Relaxed structures from a DFT study of the reaction O-H* + O-SiH(NMe2)2* → (O)2SiH(NMe2)* + HNMe2 (later ligand exchange; following O-H* + SiH(NMe2)3 → O-SiH(NMe2)2* + HNMe2; the grafted Si is bonded to one O of the surface) on amorphous InGaZnO4 with 6.9 OH per nm²

They can include metastable forms and reference structures, such as a clean host or a free molecule. Learned potentials proposed many of the starting structures, and made any amorphous part.

A slab (C2Ga12H19In12NO55SiZn12), relaxed in r2SCAN+rVV10 with the first 49 atoms held:
114
Lattice="10.829 0 0 0.3179 10.7511 0 0 0 30" pbc="T T F"
H 6.159 1.301 6.038
H 9.985 6.903 6
O 6.706 1.677 6.732
H 1.832 8.44 6.737
O 10.09 6.826 6.95
O 8.868 9.608 7.05
H 6.772 5.285 7.134
O 2.513 8.651 7.381
H 3.297 10.146 7.561
Zn 3.717 7.121 7.902
Zn 6.086 3.032 8.03
O 6.423 4.947 7.963
O 2.601 5.678 8.016
In 7.698 0.346 8.124
Zn 0.766 6.134 8.088
Ga 9.493 8.29 8.071
O 3.888 10.652 8.162
O 5.386 7.717 8.442
O 4.489 2.702 9.114
O 0.259 7.92 9.051
O 1.716 3.176 9.243
Zn 1.709 9.127 9.236
Ga 4.83 9.322 9.173
O 7.258 2.042 9.269
In 2.622 1.39 9.402
H 9.552 5.044 9.396
O 10.501 5.272 9.447
O 8.415 7.617 9.45
O 6.345 10.305 9.376
In 3.377 4.463 9.578
In 6.727 6.307 9.645
O 9.246 10.39 9.787
O 0.994 0.127 9.881
O 3.435 8.628 10.243
In 5.629 1.426 10.6
O 8.09 4.944 10.619
O 4.987 5.459 10.582
Ga 10.218 0.599 10.681
O 9.913 2.411 10.734
Zn 8.079 2.971 10.749
In 10.23 7.105 10.838
In 7.68 9.351 10.783
In 0.573 3.853 10.89
O 3.678 0.929 11.12
O 2.184 5.177 11.183
Zn 4.381 7.154 11.381
O 6.286 7.765 11.385
O 6.467 2.804 11.964
Zn 2.419 8.978 11.968
O 0.569 8.503 11.877
O 6.594 0.084 11.968
O 1.533 2.364 12.125
O 10.399 5.538 12.215
Zn 5.676 4.576 12.293
Ga 8.677 4.977 12.433
O 8.778 8.32 12.415
O 9.957 0.346 12.517
Ga 2.888 1.193 12.86
O 3.296 7.317 12.902
Ga 7.139 7.546 13.09
Ga 10.278 9.339 13.071
O 8.91 3.312 13.22
O 7.185 5.715 13.218
In 2.305 5.426 13.275
O 3.04 10.111 13.323
In 10.743 2.166 13.452
In 6.527 1.25 13.603
O 4.257 4.604 13.66
O 4.441 1.645 13.878
O 5.996 8.518 14.145
Zn 4.096 8.614 14.143
O 1.636 1.342 14.458
O 0.928 4.054 14.541
Ga 4.715 3.232 14.762
O 10.825 9.633 14.802
O 1.377 6.554 14.862
O 6.583 2.937 15.019
Ga 8.388 3.338 15.017
O 7.41 0.028 15.07
Zn 1.891 10.293 15.173
H 1.901 7.258 15.3
O 8.385 7.88 15.314
O 9.719 2.083 15.445
Ga 7.039 9.152 15.53
O 9.081 4.889 15.666
O 2.925 8.697 15.738
Zn 9.196 0.295 15.798
Ga 0.215 5.339 15.767
In 1.475 2.547 16.103
Zn 10.337 8.429 16.202
O 3.594 3.184 16.267
Ga 8.514 6.438 16.476
H 3.401 8.794 16.571
H 3.653 3.957 16.839
O 10.333 6.695 16.917
O 1.366 0.66 17.009
O 6.095 8.938 17.066
O 0.969 4.27 17.21
O 9.879 9.961 17.356
H 0.612 0.411 17.561
O 7.244 6.548 17.741
H 9.136 9.664 17.93
H 0.484 4.304 18.039
Si 6.624 7.964 18.249
H 6.797 10.653 18.963
H 5.482 7.665 19.15
N 7.878 8.854 19.089
H 9.084 7.194 19.542
C 7.455 10.134 19.661
H 8.01 0.017 19.848
C 8.767 8.132 19.996
H 9.662 8.732 20.192
H 6.925 10.006 20.615
H 8.29 7.915 20.963

A slab (C2Ga12H19In12NO55SiZn12), relaxed in r2SCAN+rVV10 with the first 49 atoms held:
114
Lattice="10.829 0 0 0.3179 10.7511 0 0 0 30" pbc="T T F"
H 6.159 1.301 6.038
H 9.985 6.903 6
O 6.706 1.677 6.732
H 1.832 8.44 6.737
O 10.09 6.826 6.95
O 8.868 9.608 7.05
H 6.772 5.285 7.134
O 2.513 8.651 7.381
H 3.297 10.146 7.561
Zn 3.717 7.121 7.902
Zn 6.086 3.032 8.03
O 6.423 4.947 7.963
O 2.601 5.678 8.016
In 7.698 0.346 8.124
Zn 0.766 6.134 8.088
Ga 9.493 8.29 8.071
O 3.888 10.652 8.162
O 5.386 7.717 8.442
O 4.489 2.702 9.114
O 0.259 7.92 9.051
O 1.716 3.176 9.243
Zn 1.709 9.127 9.236
Ga 4.83 9.322 9.173
O 7.258 2.042 9.269
In 2.622 1.39 9.402
H 9.552 5.044 9.396
O 10.501 5.272 9.447
O 8.415 7.617 9.45
O 6.345 10.305 9.376
In 3.377 4.463 9.578
In 6.727 6.307 9.645
O 9.246 10.39 9.787
O 0.994 0.127 9.881
O 3.435 8.628 10.243
In 5.629 1.426 10.6
O 8.09 4.944 10.619
O 4.987 5.459 10.582
Ga 10.218 0.599 10.681
O 9.913 2.411 10.734
Zn 8.079 2.971 10.749
In 10.23 7.105 10.838
In 7.68 9.351 10.783
In 0.573 3.853 10.89
O 3.678 0.929 11.12
O 2.184 5.177 11.183
Zn 4.381 7.154 11.381
O 6.286 7.765 11.385
O 6.467 2.804 11.964
Zn 2.419 8.978 11.968
O 0.587 8.438 11.921
O 6.672 0.13 11.977
O 1.591 2.325 12.045
O 10.343 5.467 12.19
Zn 5.619 4.567 12.305
O 10.036 0.305 12.525
O 8.784 8.315 12.453
Ga 8.65 4.887 12.565
Ga 2.971 1.168 12.866
O 3.326 7.319 12.918
Ga 7.12 7.562 13.055
Ga 10.312 9.306 13.103
O 7.135 5.731 13.231
In 2.283 5.455 13.265
O 3.064 10.089 13.311
In 0.064 2.114 13.401
O 8.787 3.111 13.372
In 6.668 1.438 13.559
O 4.158 4.535 13.562
O 4.559 1.634 13.838
Zn 4.129 8.637 14.13
O 6.041 8.603 14.112
O 1.797 1.358 14.433
O 0.995 4.116 14.443
Ga 4.353 3.201 14.806
O 1.38 6.682 14.888
O 10.822 9.576 14.861
O 9.278 5.171 14.967
O 7.513 0.261 15.063
Ga 8.965 3.36 15.227
H 5.482 6.021 15.237
Zn 1.942 10.31 15.184
O 6.237 3.321 15.262
O 10.179 2.01 15.438
H 1.948 7.329 15.361
O 8.259 8.062 15.523
Ga 6.989 9.412 15.473
Zn 9.348 0.322 15.735
Ga 0.271 5.419 15.679
O 3 8.706 15.749
In 1.585 2.553 16.146
Ga 8.411 6.342 16.109
O 3.47 3.292 16.341
C 5.486 6.18 16.315
Zn 10.199 8.419 16.309
H 5.437 7.244 16.547
H 3.504 8.882 16.553
H 4.614 5.673 16.745
Si 6.684 3.746 16.756
O 8.226 3.34 16.92
N 6.731 5.592 16.903
O 10.09 6.622 16.906
O 5.925 9.495 16.942
O 1.468 0.591 16.984
O 0.624 4.212 17.109
H 5.725 10.401 17.198
O 9.935 10.054 17.382
H 0.714 0.344 17.534
H 10.808 4.223 17.822
H 5.809 3.319 17.86
H 9.238 10.043 18.043
C 6.796 5.964 18.351
H 6.836 7.051 18.442
H 7.682 5.52 18.806
H 5.904 5.602 18.866
